Relaxed structures: Pn-3m Cu2O(110) on I-42d CuInSe2(101)

3 cells of Cu2O(110) on 2 of CuInSe2(101), with [1-10] along [010]; the film is strained by +2.0% and −3.5% in the plane and +1.4% along its normal. The learned potential PET-MAD placed the film on the substrate, for up to three pairs of terminations. DFT then relaxed up to 6 Å on each side of the interface, with the rest of the substrate held and the rest of the film rigid, and the same atoms of each slab alone.

The interface (116 Cu, 20 In, 48 O and 40 Se atoms), relaxed in r2SCAN+rVV10:
224
Lattice="5.7861 0 0 0 12.9748 0 0 0 64" pbc="T T F"
Se 1.609 2.059 7.516
Se 4.502 8.546 7.516
Cu 0.001 0.68 8.29
Cu 2.894 7.167 8.29
Cu 0.295 3.376 8.885
Cu 3.188 9.863 8.885
Se 1.304 5.729 9.064
Se 4.197 12.217 9.064
In 2.775 1.387 9.708
In 5.669 7.874 9.708
Se 4.431 3.284 10.523
Se 1.538 9.772 10.523
In 2.871 5.309 11.112
In 5.764 11.796 11.112
Se 1.455 0.802 11.914
Se 4.348 7.289 11.914
Cu 0 2.654 12.406
Cu 2.893 9.141 12.406
Se 1.272 4.598 13.053
Se 4.165 11.085 13.053
Cu 2.893 0.055 13.701
Cu 0 6.542 13.701
Se 4.34 1.922 14.192
Se 1.446 8.409 14.192
In 2.893 3.944 14.995
In 0 10.431 14.995
Se 4.514 5.888 15.643
Se 1.621 12.376 15.643
In 0 1.345 16.29
In 2.893 7.833 16.29
Se 1.446 3.368 17.094
Se 4.34 9.855 17.094
Cu 0 5.234 17.585
Cu 2.893 11.721 17.585
Se 4.165 0.691 18.232
Se 1.272 7.178 18.232
Cu 2.893 2.635 18.88
Cu 0 9.123 18.88
Se 4.34 4.502 19.371
Se 1.446 10.989 19.371
In 0 0.037 20.174
In 2.893 6.524 20.174
Se 1.621 1.981 20.822
Se 4.514 8.469 20.822
In 0 3.926 21.469
In 2.893 10.413 21.469
Se 1.446 5.948 22.273
Se 4.34 12.435 22.273
Cu 2.893 1.327 22.764
Cu 0 7.814 22.764
Se 4.165 3.271 23.411
Se 1.272 9.759 23.411
Cu 2.893 5.216 24.058
Cu 0 11.703 24.058
Se 1.446 0.595 24.549
Se 4.34 7.082 24.549
In 0 2.617 25.353
In 2.893 9.104 25.353
Se 1.621 4.561 26.001
Se 4.514 11.049 26.001
In 2.893 0.018 26.648
In 0 6.506 26.648
Se 4.339 2.031 27.464
Se 1.475 8.501 27.463
Cu 2.874 3.894 27.948
Cu 0.026 10.372 27.915
Se 4.145 5.852 28.555
Se 1.258 12.348 28.561
Cu 5.726 1.271 29.299
Cu 2.905 7.808 29.306
Se 1.37 3.16 29.689
Se 4.444 9.595 29.705
In 2.866 11.5 30.431
In 0.094 5.366 30.455
Se 4.6 0.41 31.268
Se 1.584 7.281 31.29
In 3.233 2.656 31.369
In 5.546 9.107 32.176
Se 4.316 4.715 32.398
Se 1.589 10.988 32.553
Cu 2.318 5.943 33.077
Cu 4.208 1.24 33.403
Cu 3.463 9.887 33.625
O 1.177 0.68 34.499
O 1.242 4.892 34.454
O 3.656 6.853 34.544
Cu 5.548 3.786 34.633
Cu 5.018 8.048 34.627
O 4.09 2.607 34.708
O 0.761 9.026 34.679
Cu 5.561 12.509 34.738
Cu 2.648 12.585 34.738
Cu 2.581 3.674 34.764
Cu 2.233 7.975 34.764
O 4.088 11.409 34.759
Cu 1.137 1.641 36.029
Cu 1.056 5.804 36.036
Cu 3.882 5.864 36.059
Cu 0.929 10.08 36.139
Cu 4.009 1.53 36.179
Cu 3.93 10.313 36.22
O 1.085 2.574 37.623
Cu 2.542 3.695 37.601
Cu 5.431 3.708 37.585
O 3.985 4.836 37.592
O 0.956 6.836 37.573
Cu 2.388 7.994 37.605
Cu 5.29 7.964 37.601
O 3.852 9.11 37.624
O 1.084 11.186 37.6
Cu 2.525 12.31 37.612
O 3.974 0.449 37.659
Cu 5.423 12.305 37.657
Cu 1.04 1.525 39.12
Cu 3.933 1.525 39.119
Cu 1.04 5.85 39.12
Cu 3.933 5.85 39.119
Cu 1.04 10.175 39.12
Cu 3.933 10.175 39.119
O 1.04 0.489 40.64
O 3.932 2.559 40.639
Cu 2.485 3.686 40.64
Cu 5.377 3.688 40.639
O 1.04 4.814 40.64
O 3.932 6.884 40.639
Cu 2.485 8.011 40.64
Cu 5.377 8.013 40.639
O 1.04 9.139 40.64
O 3.932 11.209 40.639
Cu 2.485 12.336 40.64
Cu 5.377 12.338 40.639
Cu 1.04 1.525 42.158
Cu 3.933 1.525 42.16
Cu 1.04 5.85 42.158
Cu 3.933 5.85 42.16
Cu 1.04 10.175 42.158
Cu 3.933 10.175 42.16
O 3.933 0.489 43.679
O 1.038 2.559 43.679
Cu 2.484 3.688 43.678
Cu 5.378 3.686 43.679
O 3.933 4.814 43.679
O 1.038 6.884 43.679
Cu 2.484 8.013 43.678
Cu 5.378 8.011 43.679
O 3.933 9.139 43.679
O 1.038 11.209 43.679
Cu 2.484 12.338 43.678
Cu 5.378 12.336 43.679
Cu 1.04 1.525 45.199
Cu 3.933 1.525 45.198
Cu 1.04 5.85 45.199
Cu 3.933 5.85 45.198
Cu 1.04 10.175 45.199
Cu 3.933 10.175 45.198
O 1.04 0.489 46.719
O 3.932 2.559 46.718
Cu 2.485 3.686 46.718
Cu 5.377 3.688 46.718
O 1.04 4.814 46.719
O 3.932 6.884 46.718
Cu 2.485 8.011 46.718
Cu 5.377 8.013 46.718
O 1.04 9.139 46.719
O 3.932 11.209 46.718
Cu 2.485 12.336 46.718
Cu 5.377 12.338 46.718
Cu 1.04 1.525 48.237
Cu 3.933 1.525 48.239
Cu 1.04 5.85 48.237
Cu 3.933 5.85 48.239
Cu 1.04 10.175 48.237
Cu 3.933 10.175 48.239
O 3.933 0.489 49.758
O 1.038 2.559 49.758
Cu 2.484 3.688 49.757
Cu 5.378 3.686 49.758
O 3.933 4.814 49.758
O 1.038 6.884 49.758
Cu 2.484 8.013 49.757
Cu 5.378 8.011 49.758
O 3.933 9.139 49.758
O 1.038 11.209 49.758
Cu 2.484 12.338 49.757
Cu 5.378 12.336 49.758
Cu 1.04 1.525 51.278
Cu 3.933 1.525 51.277
Cu 1.04 5.85 51.278
Cu 3.933 5.85 51.277
Cu 1.04 10.175 51.278
Cu 3.933 10.175 51.277
O 1.039 0.445 52.746
O 1.039 4.77 52.746
O 1.039 9.095 52.746
O 3.931 2.506 52.822
Cu 2.476 3.627 52.776
Cu 5.391 3.621 52.77
O 3.931 6.831 52.822
Cu 5.391 7.946 52.77
Cu 2.476 7.952 52.776
O 3.931 11.156 52.822
Cu 2.476 12.277 52.776
Cu 5.391 12.271 52.77
Cu 1.039 1.658 54.136
Cu 1.039 5.983 54.136
Cu 1.039 10.308 54.136
Cu 3.93 1.466 54.358
Cu 3.93 5.791 54.358
Cu 3.93 10.116 54.358
Cu 2.564 3.563 55.685
Cu 5.285 3.561 55.682
Cu 2.564 7.888 55.685
Cu 5.285 7.886 55.682
Cu 2.564 12.213 55.685
Cu 5.285 12.211 55.682
O 3.925 0.411 55.842
O 1.033 2.555 55.775
O 3.925 4.736 55.842
O 1.033 6.88 55.775
O 3.925 9.06 55.842
O 1.033 11.205 55.775
Cu 1.028 0.83 56.51
Cu 1.028 5.155 56.51
Cu 1.028 9.48 56.51

The strained slab of Pn-3m Cu2O(110) alone (96 Cu and 48 O atoms), relaxed in r2SCAN+rVV10:
144
Lattice="5.7861 0 0 0 12.9748 0 0 0 35.84" pbc="T T F"
Cu 2.532 1.414 6.769
Cu 2.448 6.001 6.766
Cu 5.381 10.19 6.804
O 0.955 0.455 7.079
O 3.948 2.584 7.118
O 1.032 4.828 7.106
O 4.027 6.954 7.083
O 1.135 9.159 7.06
O 3.847 11.225 7.066
Cu 5.383 3.708 7.285
Cu 5.641 7.816 7.266
Cu 2.76 8.316 7.282
Cu 2.222 12.07 7.283
Cu 5.129 12.566 7.265
Cu 2.49 3.708 7.423
Cu 0.912 1.45 8.674
Cu 4.057 1.631 8.726
Cu 0.924 5.769 8.722
Cu 4.068 5.946 8.67
Cu 1.175 10.063 8.709
Cu 3.805 10.313 8.713
O 3.909 0.497 10.187
O 1.043 2.549 10.173
Cu 2.49 3.695 10.172
Cu 5.384 3.698 10.17
O 3.936 4.843 10.167
O 1.069 6.892 10.191
Cu 2.515 8.031 10.173
Cu 5.41 8.031 10.173
O 3.963 9.168 10.171
O 1.014 11.196 10.176
Cu 2.462 12.333 10.172
Cu 5.354 12.333 10.174
Cu 1.041 1.53 11.694
Cu 3.934 1.53 11.693
Cu 1.041 5.855 11.694
Cu 3.934 5.854 11.693
Cu 1.041 10.18 11.694
Cu 3.934 10.179 11.693
O 1.041 0.494 13.214
O 3.933 2.564 13.213
Cu 2.486 3.691 13.213
Cu 5.378 3.693 13.212
O 1.041 4.819 13.214
O 3.933 6.889 13.213
Cu 2.486 8.015 13.213
Cu 5.378 8.018 13.212
O 1.041 9.144 13.214
O 3.933 11.214 13.213
Cu 2.486 12.34 13.213
Cu 5.378 12.343 13.212
Cu 1.041 1.53 14.732
Cu 3.934 1.53 14.734
Cu 1.041 5.854 14.732
Cu 3.934 5.855 14.734
Cu 1.041 10.179 14.732
Cu 3.934 10.18 14.734
O 3.934 0.494 16.253
O 1.04 2.564 16.253
Cu 2.486 3.693 16.252
Cu 5.379 3.691 16.253
O 3.934 4.819 16.253
O 1.04 6.889 16.253
Cu 2.486 8.018 16.252
Cu 5.379 8.015 16.253
O 3.934 9.144 16.253
O 1.04 11.214 16.253
Cu 2.486 12.343 16.252
Cu 5.379 12.34 16.253
Cu 1.041 1.53 17.773
Cu 3.934 1.53 17.772
Cu 1.041 5.855 17.773
Cu 3.934 5.854 17.772
Cu 1.041 10.18 17.773
Cu 3.934 10.179 17.772
O 1.041 0.494 19.292
O 3.933 2.564 19.292
Cu 2.486 3.691 19.292
Cu 5.378 3.693 19.291
O 1.041 4.819 19.292
O 3.933 6.889 19.292
Cu 2.486 8.015 19.292
Cu 5.378 8.018 19.291
O 1.041 9.144 19.292
O 3.933 11.214 19.292
Cu 2.486 12.34 19.292
Cu 5.378 12.343 19.291
Cu 1.041 1.53 20.811
Cu 3.934 1.53 20.813
Cu 1.041 5.854 20.811
Cu 3.934 5.855 20.813
Cu 1.041 10.179 20.811
Cu 3.934 10.18 20.813
O 3.934 0.494 22.332
O 1.04 2.564 22.331
Cu 2.486 3.693 22.331
Cu 5.379 3.691 22.332
O 3.934 4.819 22.332
O 1.04 6.889 22.331
Cu 2.486 8.018 22.331
Cu 5.379 8.015 22.332
O 3.934 9.144 22.332
O 1.04 11.214 22.331
Cu 2.486 12.343 22.331
Cu 5.379 12.34 22.332
Cu 1.041 1.53 23.852
Cu 3.934 1.53 23.851
Cu 1.041 5.855 23.852
Cu 3.934 5.854 23.851
Cu 1.041 10.18 23.852
Cu 3.934 10.179 23.851
O 1.04 0.45 25.32
Cu 2.478 3.632 25.349
Cu 5.392 3.626 25.344
O 1.04 4.774 25.32
Cu 2.478 7.957 25.349
Cu 5.392 7.95 25.344
O 1.04 9.099 25.32
Cu 2.478 12.282 25.349
Cu 5.392 12.275 25.344
O 3.933 2.511 25.396
O 3.933 6.836 25.396
O 3.933 11.161 25.396
Cu 1.041 1.663 26.71
Cu 1.041 5.988 26.71
Cu 1.041 10.313 26.71
Cu 3.931 1.471 26.932
Cu 3.931 5.796 26.932
Cu 3.931 10.121 26.932
O 1.034 2.56 28.348
Cu 2.565 3.568 28.259
Cu 5.286 3.566 28.255
O 1.034 6.885 28.348
Cu 2.565 7.893 28.259
Cu 5.286 7.891 28.255
O 1.034 11.21 28.348
Cu 2.565 12.218 28.259
Cu 5.286 12.216 28.255
O 3.926 0.415 28.416
O 3.926 4.74 28.416
O 3.926 9.065 28.416
Cu 1.029 0.835 29.083
Cu 1.029 5.159 29.083
Cu 1.029 9.484 29.083

The interface (116 Cu, 20 In, 48 O and 40 Se atoms), relaxed in r2SCAN+rVV10:
224
Lattice="5.7861 0 0 0 12.9748 0 0 0 64" pbc="T T F"
Se 1.385 5.8 7.535
Se 4.278 12.288 7.535
Se 4.601 3.359 8.703
Se 1.708 9.846 8.703
In 3.33 1.174 8.911
In 0.437 7.661 8.911
In 2.916 5.156 9.478
In 0.023 11.643 9.478
Se 1.32 0.78 10.439
Se 4.214 7.267 10.439
Cu 5.642 2.715 10.76
Cu 2.749 9.202 10.76
Se 1.292 4.567 11.473
Se 4.185 11.055 11.473
Cu 2.911 0.029 12.102
Cu 0.018 6.517 12.102
Se 4.328 1.921 12.63
Se 1.435 8.408 12.63
In 2.893 3.944 13.424
In 0 10.431 13.424
Se 4.514 5.888 14.072
Se 1.621 12.376 14.072
In 0 1.345 14.719
In 2.893 7.833 14.719
Se 1.446 3.368 15.523
Se 4.34 9.855 15.523
Cu 0 5.234 16.014
Cu 2.893 11.721 16.014
Se 4.165 0.691 16.661
Se 1.272 7.178 16.661
Cu 2.893 2.635 17.308
Cu 0 9.123 17.308
Se 4.34 4.502 17.799
Se 1.446 10.989 17.799
In 0 0.037 18.603
In 2.893 6.524 18.603
Se 1.621 1.981 19.25
Se 4.514 8.469 19.25
In 0 3.926 19.898
In 2.893 10.413 19.898
Se 1.446 5.948 20.701
Se 4.34 12.435 20.701
Cu 2.893 1.327 21.192
Cu 0 7.814 21.192
Se 4.165 3.271 21.84
Se 1.272 9.759 21.84
Cu 2.893 5.216 22.487
Cu 0 11.703 22.487
Se 1.446 0.595 22.978
Se 4.34 7.082 22.978
In 0 2.617 23.782
In 2.893 9.104 23.782
Se 1.621 4.561 24.429
Se 4.514 11.049 24.429
In 2.893 0.018 25.077
In 0 6.506 25.077
Se 4.34 2.041 25.88
Se 1.446 8.528 25.88
Cu 2.893 3.907 26.371
Cu 0 10.395 26.371
Se 4.165 5.851 27.019
Se 1.272 12.339 27.019
Cu 5.753 1.285 27.688
Cu 2.868 7.759 27.654
Se 1.415 3.173 28.061
Se 4.271 9.678 28.069
In 2.906 11.721 28.942
In 5.777 5.143 29.014
Se 1.566 7.172 29.584
Se 4.53 0.624 29.667
In 2.89 2.627 30.165
In 5.544 8.975 30.201
Se 1.391 11.012 31.015
Se 4.159 4.749 31.082
Cu 0.369 0.104 31.399
Cu 3.085 6.903 31.363
Se 0.999 2.277 31.833
Cu 2.984 9.867 32.234
Se 4.62 8.287 32.475
Cu 4.888 3.635 32.982
Cu 1.885 11.963 33.14
Cu 2.2 3.243 33.474
Cu 2.576 7.631 33.704
O 5.043 11.451 34.34
O 2.205 0.299 34.474
Cu 3.641 1.435 34.604
O 5.074 2.584 34.563
O 2.53 4.678 34.625
Cu 0.644 10.313 34.646
Cu 3.558 10.428 34.632
Cu 0.742 1.423 34.71
Cu 1.116 5.824 34.662
Cu 4.008 5.754 34.67
O 5.441 6.852 34.7
O 2.131 9.234 34.749
Cu 5.091 12.358 35.925
Cu 5.181 3.593 36.088
Cu 2.219 12.321 36.051
Cu 2.346 3.664 36.156
Cu 5.268 7.883 36.176
Cu 2.263 8.153 36.231
O 5.138 0.296 37.54
Cu 0.792 1.435 37.548
Cu 3.695 1.429 37.587
O 2.246 2.558 37.62
O 5.243 4.66 37.58
Cu 0.915 5.775 37.614
Cu 3.805 5.803 37.615
O 2.35 6.919 37.6
O 5.12 9.03 37.604
Cu 3.668 10.147 37.587
Cu 0.789 10.15 37.61
O 2.23 11.287 37.576
Cu 2.276 3.646 39.098
Cu 5.169 3.646 39.099
Cu 2.276 7.971 39.098
Cu 5.169 7.971 39.099
Cu 2.276 12.296 39.098
Cu 5.169 12.296 39.099
O 2.274 0.355 40.618
Cu 0.828 1.482 40.618
Cu 3.72 1.484 40.617
O 5.168 2.61 40.618
O 2.274 4.68 40.618
Cu 0.828 5.807 40.618
Cu 3.72 5.809 40.617
O 5.168 6.935 40.618
O 2.274 9.005 40.618
Cu 0.828 10.132 40.618
Cu 3.72 10.134 40.617
O 5.168 11.26 40.618
Cu 2.276 3.646 42.138
Cu 5.169 3.646 42.137
Cu 2.276 7.971 42.138
Cu 5.169 7.971 42.137
Cu 2.276 12.296 42.138
Cu 5.169 12.296 42.137
O 5.167 0.355 43.657
Cu 0.827 1.484 43.657
Cu 3.721 1.482 43.658
O 2.275 2.61 43.658
O 5.167 4.68 43.657
Cu 0.827 5.809 43.657
Cu 3.721 5.807 43.658
O 2.275 6.935 43.658
O 5.167 9.005 43.657
Cu 0.827 10.134 43.657
Cu 3.721 10.132 43.658
O 2.275 11.26 43.658
Cu 2.276 3.646 45.176
Cu 5.169 3.646 45.178
Cu 2.276 7.971 45.176
Cu 5.169 7.971 45.178
Cu 2.276 12.296 45.176
Cu 5.169 12.296 45.178
O 2.274 0.355 46.697
Cu 0.828 1.482 46.697
Cu 3.72 1.484 46.696
O 5.168 2.61 46.697
O 2.274 4.68 46.697
Cu 0.828 5.807 46.697
Cu 3.72 5.809 46.696
O 5.168 6.935 46.697
O 2.274 9.005 46.697
Cu 0.828 10.132 46.697
Cu 3.72 10.134 46.696
O 5.168 11.26 46.697
Cu 2.276 3.646 48.217
Cu 5.169 3.646 48.216
Cu 2.276 7.971 48.217
Cu 5.169 7.971 48.216
Cu 2.276 12.296 48.217
Cu 5.169 12.296 48.216
O 5.167 0.355 49.736
Cu 0.827 1.484 49.735
Cu 3.721 1.482 49.736
O 2.275 2.61 49.736
O 5.167 4.68 49.736
Cu 0.827 5.809 49.735
Cu 3.721 5.807 49.736
O 2.275 6.935 49.736
O 5.167 9.005 49.736
Cu 0.827 10.134 49.735
Cu 3.721 10.132 49.736
O 2.275 11.26 49.736
Cu 2.276 3.646 51.255
Cu 5.169 3.646 51.257
Cu 2.276 7.971 51.255
Cu 5.169 7.971 51.257
Cu 2.276 12.296 51.255
Cu 5.169 12.296 51.257
Cu 3.734 1.417 52.749
O 5.168 2.566 52.724
Cu 3.734 5.742 52.749
O 5.168 6.891 52.724
Cu 3.734 10.067 52.749
O 5.168 11.216 52.724
O 2.274 0.302 52.801
Cu 0.819 1.423 52.754
O 2.274 4.627 52.801
Cu 0.819 5.748 52.754
O 2.274 8.952 52.801
Cu 0.819 10.073 52.754
Cu 5.168 3.779 54.114
Cu 5.168 8.104 54.114
Cu 5.168 12.429 54.114
Cu 2.273 3.587 54.337
Cu 2.273 7.912 54.337
Cu 2.273 12.237 54.337
Cu 0.907 1.359 55.664
Cu 3.627 1.357 55.66
Cu 0.907 5.684 55.664
Cu 3.627 5.682 55.66
Cu 0.907 10.009 55.664
Cu 3.627 10.007 55.66
O 5.161 0.351 55.753
O 2.268 2.531 55.821
O 5.161 4.676 55.753
O 2.268 6.856 55.821
O 5.161 9.001 55.753
O 2.268 11.181 55.821
Cu 5.157 2.951 56.488
Cu 5.157 7.276 56.488
Cu 5.157 11.601 56.488
